Relaxed point defects in Sc3Ga5O12 (Ia-3d)

Each is one defect in a periodic cell, named by the atoms that it adds and removes. Nearby atoms may have rearranged, and its site needn't be the most stable one. Unless it was free, the lattice is the bulk crystal's, which may come from another functional.

One interstitial C atom (CGa20O48Sc12, charge +2), loosely relaxed in r2SCAN:
81
Lattice="5.975 5.975 -5.975 5.975 5.975 5.975 5.975 -5.975 -5.975" pbc="T T T"
O 11.215 0.656 -10.228
Ga 8.928 3.036 -8.812
Ga 10.297 -0.126 -8.75
O 13.116 2.237 -8.739
O 9.232 1.194 -8.108
Ga 11.938 2.972 -7.512
O 8.215 3.341 -7.085
O 7.742 -0.342 -6.677
O 11.241 1.829 -6.272
O 12.64 4.146 -6.295
O 6.765 -4.17 -6.231
Ga 9.031 -1.455 -6.031
Ga 11.953 0.042 -5.973
Sc 14.903 4.439 -5.981
Ga 11.92 5.945 -5.961
Sc 8.949 1.522 -5.922
Ga 8.939 4.521 -5.895
O 6.705 1.84 -5.688
O 10.145 -0.245 -5.278
O 13.733 6.19 -5.296
O 7.705 5.683 -5.155
O 8.432 -2.659 -4.8
O 14.194 2.709 -4.804
O 9.682 3.294 -4.776
C 4.935 -4.058 -4.455
Sc 6.409 -2.55 -4.476
Ga 5.993 3.014 -4.472
Sc 11.952 2.992 -4.473
O 12.252 0.724 -4.169
O 6.299 -0.527 -4.146
O 11.668 5.24 -4.143
O 8.709 1.193 -3.667
O 15.143 4.776 -3.655
O 9.266 7.143 -3.71
O 4.8 2.284 -3.292
O 13.158 8.244 -3.271
O 7.17 3.68 -3.23
Sc 4.49 0.043 -2.991
Sc 10.479 -0.006 -3.018
Ga 8.996 2.998 -2.968
Ga 14.898 2.955 -2.986
Sc 13.393 5.948 -2.965
Ga 10.472 5.984 -2.994
Ga 9.027 8.938 -2.956
Ga 7.503 0.074 -2.915
Sc 7.541 5.928 -2.946
O 4.788 -2.191 -2.708
O 10.783 2.276 -2.671
O 13.098 3.673 -2.651
O 8.63 -1.204 -2.271
O 2.722 1.133 -2.314
O 9.255 4.828 -2.261
O 5.74 5.311 -1.852
O 6.273 0.768 -1.767
O 11.648 6.714 -1.812
Sc 5.94 2.964 -1.483
Sc 11.957 8.973 -1.484
Ga 11.925 2.976 -1.431
O 3.745 3.288 -1.206
O 9.697 8.673 -1.159
O 8.309 2.762 -1.101
O 10.163 0.273 -0.815
O 4.126 -0.26 -0.662
O 7.807 6.28 -0.716
Ga 8.848 1.346 -0.178
O 11.18 4.149 -0.201
Sc 3.03 1.503 0.025
Sc 8.903 4.571 -0.035
Ga 11.918 6.04 -0.018
Ga 8.967 7.493 0.018
O 5.264 1.819 0.322
O 6.663 4.189 0.266
O 11.242 10.168 0.297
O 10.125 6.289 0.738
O 9.638 2.187 1.334
Ga 6.005 3.005 1.503
O 8.667 4.707 2.172
O 4.83 3.717 2.717
Ga 7.507 5.943 2.914
O 6.323 5.23 4.107
Ga 6.031 5.937 5.836

One interstitial C atom (CGa20O48Sc12, charge +4), loosely relaxed in r2SCAN:
81
Lattice="5.975 5.975 -5.975 5.975 5.975 5.975 5.975 -5.975 -5.975" pbc="T T T"
O 11.676 0.755 -10.133
Ga 10.483 0.03 -8.977
O 13.15 2.209 -8.644
O 9.361 1.242 -8.152
Ga 12 2.96 -7.473
O 8.453 3.528 -7.11
O 7.829 -0.254 -6.715
O 12.648 4.307 -6.375
O 6.765 -4.169 -6.26
O 11.379 1.841 -6.134
Ga 8.966 -1.496 -5.998
Sc 14.969 4.488 -6.007
Sc 9.047 1.492 -5.913
Ga 5.966 5.949 -5.895
O 6.686 1.824 -5.753
Ga 9.225 4.602 -5.716
O 10.169 -0.3 -5.286
O 7.819 5.645 -5.111
O 13.678 6.365 -5.148
O 14.106 2.77 -4.871
O 8.25 -2.627 -4.746
O 9.656 3.126 -4.673
Sc 11.904 3.367 -4.682
O 10.948 5.269 -4.745
Sc 5.992 -2.978 -4.495
Ga 5.841 2.889 -4.5
O 6.318 -0.672 -4.23
O 15.213 4.902 -3.732
O 8.795 1.115 -3.568
O 9.234 7.175 -3.643
O 4.559 2.17 -3.364
C 12.655 1.117 -3.295
Sc 4.562 -0.032 -3.245
O 6.969 3.579 -3.247
O 13.195 8.358 -3.169
Ga 14.859 3.15 -3.108
Ga 10.422 5.92 -3.053
Ga 3.135 -2.994 -3.006
Ga 7.482 -0.021 -2.971
O 11.566 1.821 -2.956
Ga 8.716 2.956 -2.998
Sc 7.455 6.006 -2.971
Sc 10.424 -0.251 -2.937
O 12.912 4.049 -2.891
Sc 13.577 6.189 -2.872
Ga 8.949 8.934 -2.935
O 4.913 -2.256 -2.718
O 9.244 4.715 -2.337
O 8.656 -1.22 -2.225
O 11.689 6.622 -1.975
O 6.2 0.746 -1.883
O 5.625 5.204 -1.82
Sc 5.849 3 -1.493
Ga 12.191 3.065 -1.506
Sc 11.859 8.945 -1.446
O 3.46 3.179 -1.259
O 3.563 0.007 -1.155
O 8.288 2.66 -1.174
O 9.702 8.648 -1.139
O 10.144 0.289 -0.731
O 7.785 6.225 -0.729
O 11.281 4.121 -0.356
Ga 6.067 0.184 -0.093
Ga 5.98 5.916 -0.076
Ga 11.973 5.956 -0.101
Ga 8.982 1.479 0.026
Sc 8.938 4.451 -0.045
Ga 8.917 7.457 0.021
Sc 2.927 1.555 0.24
O 6.687 4.093 0.217
O 5.192 1.862 0.295
O 11.148 10.132 0.349
O 10.157 6.23 0.597
O 9.727 2.686 1.167
Ga 6.043 2.99 1.52
O 6.467 6.144 1.871
O 8.78 4.818 2.301
O 4.801 3.666 2.71
O 7.791 7.312 3.246
Ga 8.037 5.25 3.912
O 6.269 5.182 4.281

One interstitial C atom (CGa20O48Sc12), loosely relaxed in r2SCAN:
81
Lattice="5.975 5.975 -5.975 5.975 5.975 5.975 5.975 -5.975 -5.975" pbc="T T T"
O 11.701 0.595 -10.147
Ga 10.438 -0.171 -9.078
Ga 9.06 2.892 -9.022
Ga 14.931 2.99 -8.957
O 13.141 2.265 -8.716
O 9.266 1.068 -8.441
Ga 12.001 2.983 -7.493
O 8.348 3.196 -7.134
O 7.871 -0.232 -6.688
O 6.701 -4.185 -6.283
O 11.099 1.922 -6.315
O 12.791 4.148 -6.273
Ga 11.989 0.074 -5.99
Ga 9.037 4.455 -5.995
Sc 14.998 4.572 -6.035
Ga 6.069 5.927 -5.986
Ga 9.02 -1.453 -5.949
Sc 9.002 1.486 -5.888
O 6.7 1.786 -5.67
O 13.844 6.356 -5.376
O 7.875 5.679 -5.317
O 10.202 -0.283 -5.142
O 8.285 -2.683 -4.81
O 9.714 3.373 -4.657
O 13.781 2.083 -4.646
Sc 11.82 3.335 -4.606
Sc 5.991 -2.95 -4.544
Ga 5.932 2.934 -4.476
C 12.795 0.934 -4.361
O 6.264 -0.71 -4.19
O 11.699 5.414 -4.215
O 8.636 1.241 -3.751
O 15.167 4.603 -3.843
O 9.252 7.145 -3.692
O 11.751 1.524 -3.629
O 4.693 2.229 -3.34
O 7.075 3.759 -3.303
O 13.163 8.256 -3.287
Ga 7.462 0.034 -3.051
Sc 4.518 -0.034 -2.963
Sc 7.472 5.989 -3.017
Ga 10.462 5.99 -2.977
Sc 13.455 6.039 -2.998
Sc 10.419 0.024 -2.858
Ga 14.822 2.883 -2.93
Ga 8.835 3.022 -2.921
O 4.874 -2.323 -2.751
O 13.007 3.738 -2.737
O 8.665 -1.124 -2.317
O 9.315 4.775 -2.26
O 2.753 1.083 -2.139
O 6.263 0.747 -1.877
O 10.237 2.153 -1.93
O 5.58 5.228 -1.768
O 11.68 6.721 -1.823
Ga 11.873 2.893 -1.551
Sc 5.922 3.082 -1.464
Sc 12.049 8.948 -1.477
O 3.638 3.298 -1.196
O 7.974 2.77 -1.125
O 9.535 8.739 -1.065
O 7.8 6.234 -0.938
O 4.299 -0.385 -0.726
O 10.193 0.115 -0.635
O 11.346 4.176 -0.315
Ga 9.092 1.566 -0.249
Ga 6.074 0.116 -0.061
Ga 8.904 7.391 -0.069
Sc 2.999 1.501 0.007
Sc 8.963 4.455 0.006
Ga 11.971 5.963 -0.03
O 11.332 10.085 0.241
O 5.239 1.873 0.268
O 6.687 4.234 0.378
O 10.104 6.235 0.649
O 9.758 2.678 1.062
Ga 5.978 3.009 1.516
O 8.817 4.693 2.294
O 4.802 3.616 2.793
Ga 7.594 5.84 2.988
O 6.308 5.217 4.114

One interstitial C atom (CGa20O48Sc12, charge +1, atomic moments summing to 0.8 μB), loosely relaxed in r2SCAN:
81
Lattice="5.975 5.975 -5.975 5.975 5.975 5.975 5.975 -5.975 -5.975" pbc="T T T"
O 11.699 0.596 -10.154
Ga 10.425 -0.17 -9.1
Ga 9.063 2.887 -9.019
Ga 14.923 2.989 -8.953
O 13.14 2.255 -8.711
O 9.269 1.065 -8.412
Ga 12.002 2.961 -7.483
O 8.357 3.2 -7.135
O 7.864 -0.237 -6.678
O 6.708 -4.187 -6.274
O 11.179 1.853 -6.282
O 12.769 4.157 -6.267
Ga 11.945 0.009 -6.062
Ga 5.994 -0.008 -5.994
Ga 9.044 4.463 -5.996
Sc 14.995 4.58 -6.031
Ga 6.066 5.93 -5.993
Ga 9.012 -1.461 -5.939
Sc 8.987 1.482 -5.905
O 6.709 1.787 -5.668
O 13.845 6.364 -5.378
O 7.87 5.678 -5.323
O 10.225 -0.298 -5.159
O 8.274 -2.679 -4.797
O 13.741 2.082 -4.672
O 9.736 3.376 -4.666
Sc 11.82 3.398 -4.594
Sc 5.99 -2.96 -4.523
Ga 5.937 2.941 -4.479
C 12.848 1.01 -4.325
O 6.249 -0.705 -4.176
O 11.703 5.443 -4.207
O 8.659 1.231 -3.764
O 15.149 4.602 -3.843
O 11.795 1.494 -3.69
O 9.242 7.146 -3.693
O 4.69 2.24 -3.345
O 7.097 3.743 -3.312
O 13.165 8.264 -3.279
Ga 7.462 0.048 -3.061
Sc 4.527 -0.021 -2.965
Sc 7.466 5.977 -3.029
Ga 10.457 6.006 -2.969
Sc 13.448 6.064 -2.996
Sc 10.396 -0.006 -2.85
Ga 14.84 2.909 -2.903
Ga 8.856 3.019 -2.923
O 4.867 -2.333 -2.727
O 13 3.708 -2.745
O 8.656 -1.119 -2.318
O 9.309 4.79 -2.253
O 2.729 1.095 -2.17
O 10.279 2.138 -1.958
O 6.27 0.774 -1.882
O 5.569 5.186 -1.813
O 11.678 6.729 -1.813
Ga 11.879 2.914 -1.512
Sc 5.928 3.052 -1.475
Sc 12.034 8.936 -1.474
O 3.635 3.286 -1.178
O 7.994 2.778 -1.125
O 9.52 8.74 -1.06
O 7.748 6.232 -0.899
O 4.293 -0.362 -0.732
O 10.188 0.115 -0.642
O 11.328 4.185 -0.297
Ga 9.095 1.569 -0.248
Ga 6.075 0.133 -0.064
Ga 8.905 7.375 -0.088
Sc 2.995 1.503 0.022
Sc 8.977 4.444 0.004
O 11.334 10.087 0.23
O 5.247 1.881 0.268
O 6.68 4.247 0.394
O 10.102 6.241 0.647
O 9.761 2.673 1.072
Ga 5.972 3.009 1.524
O 8.824 4.696 2.278
O 4.793 3.617 2.799
Ga 7.612 5.801 3.005
O 6.288 5.235 4.084

One interstitial C atom (CGa20O48Sc12, charge +3, atomic moments summing to 0.7 μB), loosely relaxed in r2SCAN:
81
Lattice="5.975 5.975 -5.975 5.975 5.975 5.975 5.975 -5.975 -5.975" pbc="T T T"
O 11.675 0.757 -10.095
Ga 10.482 0.034 -8.93
O 13.169 2.223 -8.635
O 9.351 1.26 -8.13
Ga 12.007 2.963 -7.468
O 8.339 3.595 -7.185
O 7.826 -0.282 -6.718
O 12.667 4.294 -6.368
O 6.766 -4.164 -6.216
O 11.382 1.823 -6.153
Ga 8.964 -1.52 -6.003
Sc 15.001 4.479 -6.006
Sc 9.057 1.446 -5.903
Ga 5.971 5.956 -5.867
O 6.696 1.811 -5.761
Ga 9.177 4.593 -5.798
O 10.154 -0.315 -5.309
O 7.821 5.647 -5.09
O 13.678 6.354 -5.127
O 14.202 2.806 -4.918
O 10.914 5.242 -4.783
O 8.266 -2.636 -4.732
O 9.594 3.119 -4.744
Sc 11.93 3.293 -4.675
Sc 5.999 -2.983 -4.486
Ga 5.851 2.868 -4.497
O 6.334 -0.692 -4.225
O 15.223 4.888 -3.676
O 8.782 1.106 -3.584
O 9.248 7.173 -3.628
C 12.573 1.343 -3.484
O 4.577 2.15 -3.349
Sc 4.58 -0.043 -3.24
O 6.972 3.549 -3.23
O 13.195 8.334 -3.19
Ga 14.837 3.103 -3.1
Ga 10.437 5.892 -3.086
Ga 3.102 -2.952 -2.974
Ga 7.498 -0.041 -2.96
Ga 8.735 2.945 -3.017
Sc 7.465 6.01 -2.954
Sc 10.468 -0.211 -2.915
O 12.905 4.028 -2.889
Sc 13.583 6.162 -2.874
Ga 8.986 8.941 -2.927
O 11.392 1.837 -2.849
O 4.898 -2.242 -2.689
O 9.251 4.702 -2.353
O 8.681 -1.221 -2.21
O 11.7 6.58 -1.995
O 6.213 0.722 -1.867
O 5.652 5.209 -1.796
Sc 5.841 2.99 -1.495
Ga 12.153 3.015 -1.516
Sc 11.941 8.992 -1.452
O 3.481 3.158 -1.25
O 3.514 0.039 -1.197
O 8.331 2.647 -1.176
O 9.763 8.645 -1.154
O 10.14 0.281 -0.667
O 7.815 6.221 -0.717
O 11.282 4.103 -0.347
Ga 6.075 0.154 -0.077
Ga 11.98 5.941 -0.117
Sc 8.964 4.44 -0.046
Ga 6.008 5.906 -0.027
Ga 8.966 7.457 -0.002
Ga 8.979 1.479 0.06
O 6.71 4.072 0.217
Sc 2.935 1.542 0.256
O 5.199 1.842 0.297
O 11.174 10.131 0.377
O 10.191 6.23 0.595
O 9.72 2.694 1.2
Ga 6.042 2.979 1.515
O 6.357 6.156 1.896
O 8.78 4.853 2.261
O 4.828 3.679 2.706
O 7.71 7.387 3.226
Ga 7.952 5.445 3.779
O 6.238 5.207 4.304

One interstitial Na atom (Ga20NaO48Sc12, charge +1), relaxed in r2SCAN:
81
Lattice="5.975 5.975 -5.975 5.975 5.975 5.975 5.975 -5.975 -5.975" pbc="T T T"
O 11.323 0.974 -10.431
Ga 10.472 0.135 -9.049
O 12.999 2.435 -8.762
O 9.244 1.244 -8.255
Ga 11.909 3.055 -7.461
O 8.212 3.312 -7.094
O 7.814 -0.281 -6.711
O 6.933 -4.442 -6.612
O 11.224 1.853 -6.276
O 12.642 4.203 -6.263
Ga 9.015 -1.466 -6.027
Ga 6.011 -0.011 -5.994
Ga 11.942 0.049 -6.008
Sc 8.95 1.527 -5.994
Sc 14.891 4.479 -6.035
Ga 8.88 4.508 -5.865
Ga 11.928 5.975 -5.945
O 6.705 1.815 -5.691
O 10.164 -0.264 -5.299
O 13.753 6.282 -5.247
O 7.495 5.355 -5.023
O 8.396 -2.766 -4.935
O 14.24 2.726 -4.868
O 9.672 3.281 -4.755
Na 7.39 -4.551 -4.568
Sc 11.937 2.979 -4.469
Ga 6.035 3.052 -4.523
Sc 5.603 -2.761 -4.364
O 6.25 -0.695 -4.166
O 12.248 0.747 -4.184
O 11.659 5.253 -4.144
O 8.687 1.124 -3.697
O 15.25 4.879 -3.739
O 9.176 7.036 -3.569
O 4.849 2.292 -3.356
O 13.062 8.278 -3.269
O 7.194 3.555 -3.173
Sc 4.455 0.061 -3.093
Ga 15.007 3.076 -3.116
Ga 8.93 -3.009 -3.024
Sc 10.439 -0.054 -3.04
Ga 7.448 -0.003 -2.959
Sc 13.465 5.971 -3.007
Ga 9.04 2.874 -2.929
Ga 10.473 5.941 -2.946
Sc 7.591 5.608 -2.784
O 10.846 2.258 -2.692
O 13.184 3.714 -2.709
O 4.685 -2.146 -2.625
O 2.809 1.233 -2.435
O 8.628 -1.214 -2.296
O 9.332 4.696 -2.168
O 5.716 5.365 -1.928
O 6.199 0.694 -1.81
O 11.672 6.67 -1.796
Sc 6.024 2.899 -1.526
Ga 12.071 2.918 -1.486
Sc 11.898 8.929 -1.517
O 3.821 3.37 -1.297
O 9.662 8.643 -1.232
O 8.256 2.638 -1.136
O 10.093 0.29 -0.833
O 7.794 6.26 -0.718
O 4.055 -0.248 -0.627
Sc 3.204 1.631 -0.379
O 11.327 4.068 -0.269
Ga 11.863 -0.075 -0.092
Sc 8.87 4.47 0.037
Ga 8.996 7.46 -0.023
Ga 9.013 1.474 0.053
O 6.657 4.183 0.215
O 5.269 1.828 0.269
O 11.123 10.104 0.27
O 10.147 6.212 0.673
O 9.52 2.823 1.212
Ga 5.962 3.035 1.466
O 8.603 4.863 2.274
O 4.748 3.703 2.647
Ga 7.436 6.05 3.032
Ga 8.841 3.068 3.054
O 6.247 5.163 4.104

One interstitial Na atom (Ga20NaO48Sc12, charge -1), loosely relaxed in r2SCAN:
81
Lattice="5.975 5.975 -5.975 5.975 5.975 5.975 5.975 -5.975 -5.975" pbc="T T T"
O 11.695 0.13 -9.982
O 13.188 2.387 -8.692
Ga 9.044 3.146 -8.74
Na 11.186 1.331 -8.358
O 9.179 1.22 -8.075
Ga 12.384 3.256 -7.237
O 8.382 3.389 -6.935
O 7.843 -0.303 -6.617
O 11.348 1.964 -6.303
Sc 15.1 4.395 -6.193
Ga 9.129 -1.473 -6.032
Sc 8.883 1.534 -5.984
Ga 5.907 5.9 -5.868
O 6.467 -4.232 -5.836
Ga 9.301 4.541 -5.817
O 6.602 1.787 -5.623
O 13.604 3.004 -5.617
O 10.284 -0.261 -5.282
O 7.919 5.631 -5.221
O 13.263 6.9 -4.975
O 8.393 -2.702 -4.909
O 9.676 3.056 -4.708
O 11.113 5.095 -4.735
Sc 6.008 -2.763 -4.408
Sc 11.746 2.823 -4.416
Ga 5.894 2.943 -4.311
O 12.383 0.746 -4.172
O 6.35 -0.735 -4.11
O 14.988 4.828 -3.966
O 9.297 7.06 -3.658
O 8.679 1.024 -3.593
O 7.381 3.667 -3.296
Sc 4.541 -0.006 -3.196
Ga 4.742 4.728 -3.178
Sc 10.479 -0.103 -3.122
Ga 10.569 5.832 -3.099
Ga 14.576 3.113 -2.996
Sc 7.597 5.774 -3.023
O 13.229 8.498 -3.032
Ga 9.095 8.862 -3.026
Ga 9.038 2.8 -2.893
O 12.848 3.859 -2.853
Sc 13.658 6.216 -2.888
Ga 7.442 -0.058 -2.746
O 10.845 2.045 -2.578
O 4.937 -2.288 -2.547
O 8.905 -1.261 -2.386
O 6.051 1.217 -2.26
O 9.444 4.675 -2.239
O 11.789 6.593 -1.995
O 1.923 1.673 -1.85
O 5.873 5.255 -1.701
O 3.774 3.659 -1.576
Sc 6.183 3.133 -1.451
Sc 11.935 8.981 -1.451
Ga 12.13 2.747 -1.433
O 9.798 8.531 -1.154
O 8.317 2.621 -1.108
O 6.902 -0.906 -1.03
O 4.012 -0.063 -1.004
O 7.928 6.246 -0.681
O 9.962 0.279 -0.435
O 11.434 4.065 -0.329
Ga 5.764 0.311 -0.16
Sc 9.079 4.469 -0.102
Ga 12.023 5.91 -0.082
Sc 2.795 1.437 0.13
Ga 6.155 5.981 0.056
O 5.055 2.05 0.183
Ga 8.982 7.499 0.191
O 11.252 10.058 0.2
Ga 8.892 1.535 0.277
O 6.89 4.126 0.394
O 10.241 6.054 0.533
O 9.716 2.81 1.328
Ga 6.172 2.823 1.496
O 9.476 7.791 2.012
O 8.73 4.982 2.525
O 4.91 3.578 2.643
Ga 7.478 6.099 3.177
O 6.162 5.341 4.207

One interstitial Na atom (Ga20NaO48Sc12, charge -3), relaxed in r2SCAN:
81
Lattice="5.975 5.975 -5.975 5.975 5.975 5.975 5.975 -5.975 -5.975" pbc="T T T"
O 9.399 -0.961 -9.337
Ga 10.697 0.355 -8.864
O 13.075 2.232 -8.811
Ga 8.841 3.138 -8.767
O 9.213 1.321 -8.08
Ga 11.946 2.814 -7.479
O 8.149 3.332 -6.989
O 7.786 -0.218 -6.603
O 12.723 4.095 -6.372
Sc 14.841 4.446 -6.337
O 11.251 1.821 -6.101
Ga 8.924 -1.523 -6.005
Sc 8.96 1.674 -5.932
Ga 8.696 4.794 -5.886
O 6.593 1.899 -5.621
O 13.972 6.208 -5.273
O 10.141 -0.37 -5.246
O 7.987 -2.751 -5.005
O 14.292 2.829 -4.803
O 9.584 3.462 -4.793
Na 7.279 7.159 -4.776
O 6.771 5.104 -4.717
Ga 6.049 3.312 -4.488
Sc 5.669 -2.737 -4.363
Sc 12.005 3.079 -4.439
O 6.224 -0.62 -4.153
O 11.786 5.262 -4.174
O 12.257 0.705 -3.994
O 9.337 7.1 -3.981
O 8.824 1.188 -3.743
O 4.931 2.453 -3.298
O 13.082 8.21 -3.154
Sc 10.465 -0.23 -3.125
Ga 7.539 0.087 -3.085
Ga 10.467 5.962 -3.078
Ga 3.162 3.157 -3.013
O 7.264 3.461 -3.02
Sc 4.51 0.025 -2.944
Ga 9.092 2.994 -2.92
Sc 13.617 5.984 -2.884
O 10.904 2.544 -2.762
O 4.799 -2.241 -2.589
O 13.278 3.755 -2.591
Sc 7.284 5.595 -2.611
O 8.558 -1.32 -2.506
O 2.971 1.302 -2.421
O 9.269 4.899 -2.194
O 6.495 0.804 -1.818
O 11.614 6.644 -1.798
Sc 6.038 2.922 -1.459
O 5.731 4.988 -1.544
Ga 12.109 2.913 -1.44
O 9.547 8.495 -1.372
Sc 11.849 8.821 -1.449
O 9.952 0.189 -1.126
O 3.828 3.27 -1.097
O 12.861 1.283 -0.998
O 8.557 2.711 -1.049
O 4.475 -0.266 -0.865
O 7.71 6.33 -0.595
Sc 3.439 1.372 -0.281
O 11.324 4.088 -0.262
Ga 11.651 -0.189 -0.231
Ga 6.194 -0.03 -0.037
Ga 11.933 6.012 0.005
Ga 9.282 1.495 0.141
Sc 8.916 4.487 0.066
Ga 8.964 7.504 0.052
Ga 5.986 5.929 0.18
O 10.83 9.986 0.152
O 5.496 1.769 0.29
O 6.857 4.177 0.497
O 10.107 6.232 0.696
O 11.081 1.331 0.825
O 9.415 2.98 1.361
Ga 6.058 2.952 1.546
O 4.663 3.602 2.509
O 8.655 4.963 2.614
Ga 2.901 2.861 2.784
Ga 7.446 6.16 3.371
O 6.152 4.939 4.059

One interstitial Na atom (Ga20NaO48Sc12, charge -2, atomic moments summing to 0.8 μB), loosely relaxed in r2SCAN:
81
Lattice="5.975 5.975 -5.975 5.975 5.975 5.975 5.975 -5.975 -5.975" pbc="T T T"
Ga 10.686 0.126 -9.228
O 12.901 2.122 -8.808
O 9.422 1.251 -8.386
Ga 11.941 2.937 -7.464
O 8.325 3.222 -7.038
O 7.862 -0.158 -6.652
O 12.718 4.143 -6.321
O 11.257 1.848 -6.166
Sc 14.85 4.437 -6.169
Ga 17.632 5.764 -6.169
Ga 8.944 -1.494 -6.009
Ga 6.016 0.066 -5.96
Ga 12.087 5.966 -5.981
Ga 11.933 0.01 -5.895
Sc 9.026 1.619 -5.901
Ga 8.773 4.704 -5.867
O 6.677 1.912 -5.616
O 13.887 6.288 -5.254
O 10.152 -0.348 -5.237
O 8.109 -2.813 -5.002
O 5.003 -4.692 -4.887
O 14.241 2.753 -4.78
O 9.703 3.379 -4.766
Na 7.263 7.143 -4.758
Ga 6.061 3.309 -4.478
Sc 5.616 -2.682 -4.38
Sc 11.953 3.02 -4.44
O 6.233 5.307 -4.299
O 6.275 -0.617 -4.16
O 11.798 5.257 -4.146
O 12.23 0.702 -4.03
O 9.219 7.005 -3.814
O 8.83 1.139 -3.692
O 15.331 4.896 -3.716
O 4.935 2.436 -3.311
O 13.109 8.239 -3.198
Sc 10.457 -0.272 -3.097
O 7.343 3.487 -3.118
Ga 8.829 8.812 -3.121
Sc 4.491 0.061 -2.958
Ga 7.521 0.076 -3.006
Ga 3.165 3.124 -3.034
Ga 10.521 5.96 -3.033
Sc 13.634 5.997 -2.986
Ga 2.912 -2.85 -2.861
Ga 9.133 2.928 -2.902
O 10.943 2.481 -2.709
O 4.807 -2.147 -2.6
O 13.335 3.791 -2.553
Sc 7.543 5.607 -2.599
O 8.525 -1.344 -2.431
O 2.93 1.321 -2.346
O 9.414 4.809 -2.142
O 6.378 0.775 -1.798
O 5.655 5.384 -1.776
O 11.665 6.68 -1.789
Sc 6.128 2.991 -1.478
Sc 11.9 8.81 -1.459
Ga 12.163 2.93 -1.443
O 9.487 8.5 -1.336
O 8.481 2.641 -1.079
O 3.89 3.355 -1.141
O 9.971 0.18 -1.019
O 12.816 1.271 -0.91
O 4.321 -0.301 -0.746
O 7.749 6.313 -0.579
Sc 3.409 1.499 -0.271
O 11.411 4.098 -0.265
Sc 8.865 4.514 -0.041
Ga 8.987 7.48 0.082
O 10.927 9.912 0.079
Ga 9.235 1.515 0.17
O 5.403 1.777 0.324
O 6.706 4.18 0.349
O 10.155 6.231 0.712
O 9.419 3.067 1.284
Ga 6.034 2.989 1.533
O 4.644 3.576 2.552
O 8.634 4.986 2.616
Ga 7.416 6.174 3.334
O 6.175 4.951 4.066

One interstitial Na atom (Ga20NaO48Sc12, atomic moments summing to 0.8 μB), relaxed in r2SCAN:
81
Lattice="5.975 5.975 -5.975 5.975 5.975 5.975 5.975 -5.975 -5.975" pbc="T T T"
O 11.334 0.96 -10.413
Ga 10.483 0.126 -9.034
O 13.014 2.455 -8.741
O 9.258 1.234 -8.226
Ga 11.92 3.044 -7.436
O 8.214 3.304 -7.067
O 7.819 -0.28 -6.692
O 6.938 -4.434 -6.588
O 11.236 1.843 -6.252
O 12.657 4.2 -6.242
Ga 9.023 -1.464 -6.008
Ga 6.012 -0.005 -5.971
Ga 11.957 0.036 -5.986
Sc 8.959 1.522 -5.977
Sc 14.908 4.484 -6.021
Ga 11.943 5.979 -5.937
Ga 8.893 4.508 -5.847
O 6.722 1.809 -5.668
O 10.174 -0.268 -5.272
O 13.758 6.282 -5.227
O 7.516 5.366 -5.012
O 8.432 -2.771 -4.916
O 14.238 2.733 -4.849
O 9.698 3.284 -4.739
Na 7.397 -4.536 -4.544
Ga 6.04 3.045 -4.506
Sc 11.949 2.982 -4.452
Sc 5.585 -2.727 -4.348
O 6.279 -0.692 -4.151
O 12.255 0.746 -4.169
O 11.671 5.26 -4.129
O 8.71 1.129 -3.69
O 15.251 4.88 -3.732
O 9.174 7.034 -3.521
O 4.85 2.304 -3.345
O 7.209 3.552 -3.177
O 13.079 8.265 -3.242
Ga 15.013 3.072 -3.098
Ga 8.944 -3.004 -3.007
Sc 4.468 0.043 -3.049
Sc 10.458 -0.043 -3.018
Sc 13.474 5.97 -2.992
Ga 7.471 0.002 -2.949
Ga 9.052 2.879 -2.912
Ga 10.487 5.946 -2.929
Ga 14.83 9.035 -2.897
O 10.857 2.239 -2.671
O 13.185 3.718 -2.693
Sc 7.607 5.594 -2.746
O 4.682 -2.167 -2.571
O 2.794 1.232 -2.429
O 8.656 -1.206 -2.286
O 9.366 4.687 -2.165
O 5.714 5.353 -1.902
O 6.239 0.69 -1.79
O 11.682 6.684 -1.777
Sc 6.026 2.914 -1.51
Ga 12.077 2.918 -1.467
Sc 11.907 8.935 -1.494
O 3.814 3.392 -1.292
O 9.665 8.656 -1.209
O 8.277 2.629 -1.129
O 10.097 0.278 -0.813
O 7.804 6.27 -0.699
O 4.078 -0.267 -0.623
Sc 3.232 1.622 -0.388
O 11.32 4.083 -0.274
Ga 11.876 -0.071 -0.072
Ga 9.001 7.469 -0.004
Ga 9.018 1.469 0.064
Sc 8.918 4.47 0.067
O 5.282 1.824 0.299
O 6.665 4.182 0.252
O 11.14 10.099 0.278
O 10.159 6.24 0.686
O 9.523 2.793 1.235
Ga 5.979 3.029 1.49
O 8.595 4.843 2.299
O 4.769 3.688 2.675
Ga 7.442 6.04 3.04
O 6.251 5.167 4.123
